Relaxed structures: I4/mmm In(110) on I4/m Ta4N5(001)

4 cells of In(110) on 1 of Ta4N5(001), with [1-1-1] along [100]; the film is strained by +3.5% and +2.6% in the plane and −4.8% along its normal. The learned potential PET-MAD placed the film on the substrate, for up to three pairs of terminations. DFT then relaxed up to 6 Å on each side of the interface, with the rest of the substrate held and the rest of the film rigid, and the same atoms of each slab alone.

The interface (In20N30Ta24), relaxed in r2SCAN+rVV10:
74
Lattice="6.8486 0 0 0 6.8486 0 0 0 35.84" pbc="T T F"
N 3.422 3.42 6.599
N 4.691 0.669 6.699
N 0.678 2.151 6.701
N 6.179 4.687 6.698
N 2.156 6.17 6.703
Ta 2.643 1.387 6.934
Ta 5.462 2.636 6.935
Ta 1.387 4.203 6.938
Ta 4.207 5.455 6.936
Ta 4.912 0.678 8.903
N 2.786 1.375 8.913
Ta 0.676 1.928 8.901
N 5.468 2.788 8.912
N 1.373 4.057 8.915
Ta 6.168 4.912 8.898
N 4.059 5.471 8.912
Ta 1.932 6.165 8.901
N 6.847 6.844 8.967
Ta 2.693 1.48 11.041
Ta 5.362 2.692 11.041
Ta 1.485 4.155 11.043
N 6.209 4.72 11.05
Ta 4.15 5.36 11.04
N 4.722 0.633 11.051
N 0.635 2.13 11.051
N 3.424 3.42 11.067
N 2.124 6.216 11.051
N 2.787 1.315 13.14
N 5.533 2.788 13.14
N 1.312 4.06 13.14
N 4.057 5.533 13.14
N 6.846 -0.001 13.203
Ta 4.898 0.727 13.253
Ta 0.725 1.947 13.253
Ta 6.118 4.9 13.252
Ta 1.946 6.122 13.254
Ta 2.717 1.491 15.317
N 0.63 2.081 15.35
Ta 5.354 2.721 15.319
N 3.42 3.425 15.298
Ta 1.485 4.128 15.317
Ta 4.125 5.359 15.317
N 4.761 0.635 15.352
N 6.211 4.766 15.351
N 2.079 6.213 15.351
Ta 4.841 0.763 17.411
N 2.774 1.303 17.431
Ta 0.757 2 17.407
N 5.545 2.779 17.431
N 1.296 4.072 17.431
Ta 6.081 4.853 17.411
N 4.064 5.547 17.433
Ta 1.999 6.086 17.411
N 6.843 0.001 17.567
In 4.74 1.254 20.397
In 1.23 2.064 20.386
In 5.631 4.723 20.397
In 2.095 5.657 20.395
In 3.411 3.416 22.082
In 0.038 6.829 22.395
In 0.057 3.39 22.694
In 3.561 6.735 22.697
In 1.856 1.616 24.758
In 5.28 1.616 24.758
In 1.856 5.04 24.758
In 5.28 5.04 24.758
In 0.144 3.323 26.98
In 3.569 3.323 26.98
In 0.144 6.747 26.98
In 3.569 6.747 26.98
In 1.857 1.615 29.202
In 5.281 1.615 29.202
In 1.857 5.039 29.202
In 5.281 5.039 29.202

The strained slab of I4/mmm In(110) alone (In20), relaxed in r2SCAN+rVV10:
20
Lattice="6.8486 0 0 0 6.8486 0 0 0 22.4" pbc="T T F"
In 1.746 1.673 6.692
In 5.171 1.676 6.69
In 1.746 5.103 6.691
In 5.172 5.101 6.69
In 0.036 3.387 8.759
In 3.459 3.387 8.756
In 0.034 6.811 8.762
In 3.461 6.81 8.761
In 1.751 1.685 11.205
In 5.175 1.685 11.205
In 1.751 5.109 11.205
In 5.175 5.109 11.205
In 0.039 3.392 13.427
In 3.464 3.392 13.427
In 0.039 6.816 13.427
In 3.464 6.816 13.427
In 1.752 1.684 15.649
In 5.176 1.684 15.649
In 1.752 5.108 15.649
In 5.176 5.108 15.649
